Relaxed crystal structures

NiAl (Pm-3m), relaxed in r2SCAN:
{"group": "Pm-3m", "cell": {"a": 2.863}, "sites": [["Al", "1a", 0, 0, 0], ["Ni", "1b", 0.5, 0.5, 0.5]]}

NiBe (Pm-3m), relaxed in r2SCAN:
{"group": "Pm-3m", "cell": {"a": 2.588}, "sites": [["Be", "1a", 0, 0, 0], ["Ni", "1b", 0.5, 0.5, 0.5]]}

RhBe (Pm-3m), relaxed in r2SCAN:
{"group": "Pm-3m", "cell": {"a": 2.764}, "sites": [["Be", "1a", 0, 0, 0], ["Rh", "1b", 0.5, 0.5, 0.5]]}

RhAl (Pm-3m), relaxed in r2SCAN:
{"group": "Pm-3m", "cell": {"a": 2.978}, "sites": [["Al", "1a", 0, 0, 0], ["Rh", "1b", 0.5, 0.5, 0.5]]}

TiOs (Pm-3m), relaxed in r2SCAN:
{"group": "Pm-3m", "cell": {"a": 3.081}, "sites": [["Ti", "1a", 0, 0, 0], ["Os", "1b", 0.5, 0.5, 0.5]]}

IrAl (Pm-3m), relaxed in r2SCAN:
{"group": "Pm-3m", "cell": {"a": 2.993}, "sites": [["Al", "1a", 0, 0, 0], ["Ir", "1b", 0.5, 0.5, 0.5]]}

VTc (Pm-3m), relaxed in r2SCAN:
{"group": "Pm-3m", "cell": {"a": 3.006}, "sites": [["V", "1a", 0, 0, 0], ["Tc", "1b", 0.5, 0.5, 0.5]]}

CoAl (Pm-3m), relaxed in PBEsol:
{"group": "Pm-3m", "cell": {"a": 2.823}, "sites": [["Al", "1a", 0, 0, 0], ["Co", "1b", 0.5, 0.5, 0.5]]}

CoAl (Pm-3m), relaxed in r2SCAN:
{"group": "Pm-3m", "cell": {"a": 2.834}, "sites": [["Al", "1a", 0, 0, 0], ["Co", "1b", 0.5, 0.5, 0.5]]}
